Relaxed surfaces of SrGe2Zn (P21/m)

Miller indices refer to the conventional cell with roughly a = 4.5 Å, b = 4.3 Å, c = 9.2 Å, beta = 104.2°. A slab's termination, or an adsorbate's site, needn't be the most stable one. Unless it was free, the lattice is the bulk crystal's, which may come from another functional.

A (013) slab (20 Ge, 10 Sr and 10 Zn atoms), relaxed in r2SCAN+rVV10:
40
Lattice="4.5733 0 0 2.2453 15.6024 0 0 0 26.3358" pbc="T T F"
Ge 2.369 13.039 7.703
Sr 4.58 10.655 7.904
Zn 6.756 15.481 7.937
Ge 2.28 8.222 8.135
Ge 2.294 5.782 8.315
Sr 4.603 3.375 8.477
Ge 2.226 0.991 8.571
Zn 4.61 13.946 8.803
Zn 2.111 12.221 10.087
Ge 2.348 9.649 10.241
Sr 4.552 7.234 10.38
Ge 2.145 4.786 10.586
Ge 2.59 2.27 10.74
Sr 2.273 15.386 11.029
Zn 4.62 10.511 11.346
Ge 4.361 13.016 11.264
Zn 2.13 8.688 12.556
Ge 2.424 6.148 12.682
Sr 4.563 3.696 12.837
Ge 1.936 1.235 13.017
Ge 4.883 14.367 13.318
Sr 2.255 11.907 13.499
Ge 4.394 9.454 13.654
Zn 4.689 6.914 13.78
Zn 2.199 5.092 14.99
Ge 2.458 2.587 15.072
Sr 4.546 0.216 15.306
Ge 4.229 13.333 15.596
Ge 4.674 10.816 15.749
Sr 2.266 8.368 15.955
Ge 4.471 5.953 16.095
Zn 4.708 3.381 16.249
Zn 2.208 1.656 17.532
Ge 4.593 14.612 17.765
Sr 2.215 12.228 17.859
Ge 4.525 9.82 18.021
Ge 4.539 7.381 18.201
Zn 0.063 0.121 18.399
Sr 2.239 4.948 18.432
Ge 4.449 2.563 18.633

A (10-3) slab (16 Ge, 8 Sr and 8 Zn atoms), relaxed in r2SCAN+rVV10 with the first 16 atoms held:
32
Lattice="4.293 0 0 0 14.3994 0 0 0 25.3925" pbc="T T F"
Zn 1.073 13.62 10.497
Ge 3.22 5.31 10.569
Ge 1.073 11.016 10.802
Sr 1.073 2.448 11.225
Sr 3.22 8.26 11.37
Ge 3.22 14.092 11.793
Ge 1.073 5.398 12.026
Zn 3.22 11.488 12.098
Zn 1.073 10.002 13.294
Ge 3.22 1.692 13.366
Ge 1.073 7.398 13.6
Sr 1.073 13.229 14.023
Sr 3.22 4.642 14.167
Ge 3.22 10.474 14.59
Ge 1.073 1.78 14.824
Zn 3.22 7.87 14.895
Ge 3.22 8.422 7.943
Ge 1.073 14.246 7.966
Zn 1.073 2.29 8.112
Sr 1.073 5.932 8.363
Sr 3.22 11.86 8.442
Ge 3.22 3.384 8.858
Ge 1.073 9.335 8.91
Zn 3.22 0.705 9.178
Zn 1.073 6.385 16.215
Ge 1.073 3.706 16.535
Ge 3.22 12.155 16.482
Sr 3.22 1.158 17.03
Sr 1.073 9.63 16.951
Zn 3.22 4.8 17.28
Ge 3.22 7.244 17.427
Ge 1.073 13.067 17.449

A (111) slab (16 Ge, 8 Sr and 8 Zn atoms), relaxed in r2SCAN+rVV10 with the first 14 atoms held:
32
Lattice="6.2725 0 0 1.2408 9.9939 0 0 0 25.4507" pbc="T T F"
Ge 5.04 1.774 10.694
Zn 6.656 5.781 11.223
Sr 1.998 8.737 11.188
Sr 2.18 2.737 11.505
Zn 3.796 5.692 11.469
Ge 5.411 9.699 11.998
Ge 5.492 3.748 12.234
Ge 2.021 6.246 13.217
Ge 2.102 0.295 13.452
Sr 5.333 7.257 13.946
Zn 3.717 4.302 13.981
Zn 0.858 4.212 14.228
Sr 5.515 1.257 14.263
Ge 2.473 8.22 14.757
Ge 1.858 9.007 7.755
Ge 1.994 2.958 8.044
Sr 3.734 0.042 8.338
Sr 5.153 4.146 8.632
Zn 3.382 7.187 8.639
Zn 6.794 7.179 8.785
Ge 0.66 1.169 9.122
Ge 2.082 5.149 9.306
Ge 5.039 7.669 10.523
Ge 2.474 2.324 14.928
Ge 5.431 4.845 16.145
Ge 6.854 8.824 16.329
Zn 0.719 2.815 16.666
Zn 4.132 2.807 16.812
Sr 2.36 5.847 16.819
Sr 3.779 9.952 17.113
Ge 5.519 7.036 17.407
Ge 5.655 0.987 17.696

A (12-3) slab (28 Ge, 14 Sr and 14 Zn atoms), relaxed in r2SCAN+rVV10:
56
Lattice="10.0518 0 0 -0.2096 10.1017 0 0 0 27.4082" pbc="T T F"
Sr 2.113 0.605 7.796
Ge 9.661 2.618 7.853
Ge 3.745 3.397 7.993
Zn 5.291 1.444 8.499
Ge 7.452 2.535 9.015
Ge 1.474 3.526 9.162
Zn 5.678 4.374 9.185
Sr 2.999 6.402 9.359
Sr 8.89 5.462 9.469
Ge 0.431 8.33 9.614
Ge 4.482 9.291 9.566
Zn 6.104 7.243 9.895
Zn 6.724 0.434 10.61
Ge 8.142 8.537 10.622
Ge 2.225 9.713 10.724
Sr 9.865 1.293 11.073
Sr 3.873 2.371 11.247
Zn 7.114 3.13 11.503
Ge 1.319 4.118 11.608
Ge 5.523 5.245 11.562
Ge 3.181 5.675 12.429
Zn 7.493 6.601 12.398
Ge 9.035 4.483 12.507
Sr 0.598 7.358 12.774
Sr 4.716 8.391 12.808
Ge 6.513 1.122 13.184
Zn 7.896 9.165 13.212
Ge 2.147 10.044 13.254
Ge 0.009 0.345 14.225
Ge 4.165 1.525 14.154
Zn 8.468 2.404 14.196
Sr 1.596 3.179 14.6
Sr 5.714 4.211 14.635
Ge 7.329 7.086 14.901
Zn 8.871 4.968 15.011
Ge 3.132 5.895 14.979
Ge 0.789 6.325 15.846
Ge 4.993 7.451 15.8
Zn 9.25 8.44 15.906
Sr 2.439 9.199 16.161
Sr 6.709 0.175 16.335
Ge 4.087 1.856 16.684
Zn 9.85 1.034 16.798
Ge 8.222 3.033 16.786
Zn 0.208 4.326 17.513
Ge 1.83 2.278 17.842
Ge 5.882 3.24 17.794
Sr 7.474 6.107 17.939
Sr 3.313 5.167 18.049
Zn 0.634 7.196 18.223
Ge 4.838 8.043 18.246
Ge 8.912 9.034 18.393
Zn 1.231 0.024 18.91
Ge 2.568 8.173 19.415
Sr 4.409 0.863 19.613
Ge 6.703 8.952 19.555

A (21-3) slab (24 Ge, 12 Sr and 12 Zn atoms), relaxed in r2SCAN+rVV10:
48
Lattice="9.7279 0 0 -2.7334 9.673 0 0 0 25.8731" pbc="T T F"
Ge 2.197 3.632 7.581
Sr -1.564 7.729 7.947
Ge 1.221 9.513 8.096
Zn 0.264 4.928 8.194
Ge 2.065 1.309 8.576
Sr 4.995 2.854 8.836
Zn 3.254 5.527 8.954
Ge 1.297 7.146 9.009
Ge 7.959 4.517 9.542
Sr 4.114 8.722 9.49
Zn 5.847 5.936 9.605
Ge 7.782 1.993 9.749
Ge 0.178 0.598 10.013
Zn -0.509 6.365 10.833
Sr 1.157 3.513 10.922
Ge 7.14 7.89 10.867
Ge 4.189 5.172 11.426
Sr 0.411 9.514 11.375
Zn 2.143 6.673 11.474
Ge 4.041 2.743 11.919
Ge 6.307 1.5 11.965
Zn 5.343 7.177 12.523
Ge 3.326 8.708 12.602
Sr 7.116 4.386 12.662
Sr 9.062 0.621 13.211
Ge 0.39 5.972 13.271
Zn -1.627 7.503 13.35
Ge 0.143 3.508 13.908
Ge 2.409 2.264 13.954
Zn 1.573 8.007 14.399
Ge -0.473 9.508 14.447
Sr 3.306 5.167 14.499
Sr 5.293 1.494 14.951
Ge 6.304 6.791 15.006
Zn 4.226 8.315 15.04
Ge 6.272 4.41 15.86
Ge 8.396 3.015 16.124
Ge 8.219 0.49 16.331
Zn -2.131 8.744 16.268
Sr -0.397 5.958 16.383
Ge 2.42 7.535 16.864
Zn 0.462 9.153 16.919
Sr 1.454 2.153 17.037
Ge 4.385 3.698 17.297
Zn 6.186 0.08 17.679
Ge 2.495 5.167 17.777
Sr 5.281 6.951 17.926
Ge 4.253 1.375 18.292

A (010) slab (12 Ge, 6 Sr and 6 Zn atoms), relaxed in r2SCAN+rVV10:
24
Lattice="4.5733 0 0 2.2453 8.8073 0 0 0 26.1324" pbc="T T F"
Ge 2.21 0.532 7.598
Zn 4.555 4.1 7.599
Ge 2.267 3.064 7.733
Sr 2.192 6.968 7.718
Ge 4.351 5.722 9.661
Sr 4.528 1.738 9.818
Zn 2.113 4.32 9.926
Ge 4.671 8.239 9.857
Zn 4.726 4.401 11.877
Sr 2.223 6.96 11.936
Ge 1.87 0.61 12.033
Ge 2.495 3.083 12.112
Ge 4.324 5.724 14.02
Ge 4.948 8.197 14.099
Sr 4.596 1.847 14.196
Zn 2.093 4.407 14.255
Zn 4.705 4.487 16.207
Ge 2.147 0.568 16.275
Sr 2.291 7.069 16.314
Ge 2.467 3.086 16.472
Sr 4.626 1.84 18.414
Ge 4.551 5.743 18.4
Zn 2.263 4.707 18.534
Ge 4.609 8.275 18.534

A (11-1) slab (16 Ge, 8 Sr and 8 Zn atoms), relaxed in r2SCAN+rVV10 with the first 10 atoms held:
32
Lattice="6.2725 0 0 1.637 8.9403 0 0 0 26.966" pbc="T T F"
Zn 4.114 5.236 11.817
Zn 1.254 5.318 12.066
Sr 2.791 8.078 13.049
Ge 4.567 0.395 13.093
Ge 5.752 6.832 13.099
Ge 2.498 1.757 13.873
Sr 5.911 3.014 13.917
Ge 2.95 4.26 13.867
Zn 1.176 5.774 14.9
Zn 4.588 5.856 15.149
Sr 5.659 2.081 7.823
Ge 2.511 3.311 7.81
Ge 2.607 0.881 8.125
Zn 7.025 4.809 8.754
Zn 4.376 4.87 8.755
Ge 2.536 6.278 9.902
Sr 5.748 7.573 9.901
Ge 2.734 8.822 9.862
Ge 5.859 3.734 10.819
Ge 5.504 1.247 10.885
Sr 2.604 2.547 10.927
Sr 6.098 8.545 16.039
Ge 1.56 0.905 16.081
Ge 2.843 7.358 16.147
Ge 5.968 2.271 17.104
Sr 2.954 3.52 17.064
Ge 6.166 4.814 17.064
Zn 4.326 6.222 18.211
Zn 1.676 6.283 18.212
Ge 4.458 1.271 18.841
Sr 1.406 0.071 19.143
Ge 6.191 7.782 19.156

A (10-1) slab (12 Ge, 6 Sr and 6 Zn atoms), relaxed in r2SCAN+rVV10:
24
Lattice="4.293 0 0 0 9.089 0 0 0 27.7267" pbc="T T F"
Sr 3.22 1.977 7.933
Zn 1.073 4.44 8.417
Ge 3.22 8.05 8.524
Ge 3.22 5.515 8.751
Ge 1.073 8.983 9.831
Ge 1.073 2.401 10.137
Zn 3.22 3.729 10.744
Sr 1.073 6.249 11.163
Sr 3.22 0.621 12.073
Zn 1.073 3.197 12.681
Ge 3.22 4.412 13.252
Ge 3.22 6.932 13.321
Ge 1.073 7.857 14.406
Ge 1.073 1.288 14.474
Zn 3.22 2.503 15.045
Sr 1.073 5.079 15.654
Sr 3.22 8.539 16.564
Zn 1.073 1.971 16.983
Ge 3.22 3.298 17.59
Ge 3.22 5.805 17.895
Ge 1.073 0.185 18.975
Ge 1.073 6.739 19.202
Zn 3.22 1.26 19.31
Sr 1.073 3.722 19.794

A (110) slab (16 Ge, 8 Sr and 8 Zn atoms), relaxed in r2SCAN+rVV10 with the first 12 atoms held:
32
Lattice="6.2725 0 0 -1.6973 8.9502 0 0 0 27.5547" pbc="T T F"
Ge 2.473 8.446 11.637
Zn 3.717 4.48 12.106
Zn 0.858 4.47 12.368
Ge 2.102 0.505 12.838
Sr 5.515 1.67 13.313
Ge 2.554 2.857 13.695
Ge -0.917 5.536 13.86
Sr 2.395 6.723 14.242
Ge -0.465 7.888 14.717
Zn 0.779 3.923 15.186
Zn 4.192 3.913 15.448
Ge 3.739 8.898 15.918
Ge -1.021 6.368 8.121
Sr 2.102 7.572 8.109
Ge -0.96 8.784 8.416
Zn 0.813 4.846 9.077
Zn 3.564 4.89 9.2
Ge 5.13 0.953 9.68
Sr 2.185 2.075 10.109
Ge 5.441 3.403 10.383
Ge 2.129 6.103 10.971
Sr -0.924 7.197 11.232
Sr 2.561 1.197 16.322
Ge 5.781 2.29 16.583
Ge 2.469 4.99 17.172
Sr -0.548 6.319 17.445
Ge 2.78 7.44 17.875
Zn 4.346 3.503 18.355
Zn 0.824 3.547 18.478
Ge 0.9 8.559 19.138
Sr 5.807 0.821 19.445
Ge 2.658 2.025 19.434

A (113) slab (48 Ge, 24 Sr and 24 Zn atoms), relaxed in r2SCAN+rVV10:
96
Lattice="12.545 0 0 0.8446 14.0784 0 0 0 27.2502" pbc="T T F"
Sr 1.504 12.598 7.81
Sr 9.591 6.591 7.895
Ge 4.57 13.284 8.387
Ge 11.044 13.344 8.455
Ge 9.905 3.486 8.647
Ge 12.624 7.461 8.614
Ge 1.511 9.469 8.583
Ge 3.616 3.367 8.71
Ge 7.96 9.227 8.716
Zn 11.42 1.415 8.847
Ge 6.602 7.23 8.847
Zn 2.324 1.266 9.013
Zn 5.003 1.252 8.952
Zn 8.73 1.281 8.994
Sr 4.759 10.152 9.361
Sr 6.7 4.092 9.597
Sr 0.541 4.209 9.56
Sr 10.951 10.272 9.558
Ge 4.675 7.142 10.414
Ge 7.89 11.075 10.447
Zn 9.421 13.085 10.445
Zn 6.133 13.021 10.502
Ge 11.18 7.113 10.616
Ge 1.644 11.032 10.585
Zn 3.215 13.073 10.59
Ge 6.849 0.998 10.676
Zn 12.374 13.111 10.704
Ge 0.531 1.053 10.764
Ge 3.75 4.795 10.804
Ge 10.063 4.816 10.824
Sr 1.764 7.875 11.494
Sr 8.052 7.891 11.699
Sr 10.025 1.81 11.808
Sr 3.746 1.8 11.852
Ge 1.764 4.846 12.399
Ge 8.005 4.837 12.367
Ge 5 8.655 12.483
Ge 11.197 8.695 12.538
Zn 6.431 10.749 12.507
Zn 3.267 10.649 12.629
Zn 12.715 10.722 12.622
Ge 7.06 2.461 12.737
Zn 9.414 10.67 12.675
Ge 4.703 12.751 12.748
Ge 0.774 2.497 12.776
Ge 10.947 12.68 12.782
Sr 5.1 5.483 13.581
Sr 11.377 5.492 13.598
Sr 1.616 13.47 13.652
Sr 7.893 13.479 13.67
Ge 5.089 2.423 14.514
Ge 11.375 2.387 14.474
Ge 8.291 6.211 14.502
Ge 2.046 6.282 14.469
Zn 12.824 8.24 14.629
Zn 3.579 8.292 14.576
Zn 9.726 8.313 14.621
Zn 6.562 8.213 14.743
Ge 1.796 10.267 14.712
Ge 7.993 10.307 14.767
Ge 4.144 0.047 14.883
Ge 10.384 0.038 14.851
Sr 2.124 3.073 15.442
Sr 8.403 3.084 15.398
Sr 4.941 11.072 15.552
Sr 11.229 11.087 15.756
Ge 2.086 0.068 16.427
Ge 8.399 0.089 16.447
Ge 11.618 3.831 16.487
Zn 0.619 5.851 16.546
Ge 5.3 3.886 16.574
Ge 1.814 11.85 16.634
Zn 6.861 5.941 16.748
Zn 9.779 5.889 16.661
Ge 11.35 7.93 16.665
Zn 3.572 5.877 16.805
Ge 5.104 7.888 16.804
Ge 8.319 11.82 16.836
Sr 11.608 0.675 17.69
Sr 5.449 0.792 17.653
Sr 2.042 8.69 17.693
Sr 8.234 8.81 17.889
Zn 9.825 3.617 18.237
Zn 3.419 3.603 18.256
Zn 7.146 3.631 18.298
Zn 0.728 3.468 18.404
Ge 6.391 11.732 18.403
Ge 8.533 1.517 18.54
Ge 5.034 9.735 18.534
Ge 2.243 1.398 18.603
Ge 12.914 11.501 18.636
Ge 11.483 9.493 18.667
Ge 1.949 5.618 18.795
Ge 8.423 5.678 18.863
Sr 11.49 6.364 19.44
Sr 3.402 12.371 19.355
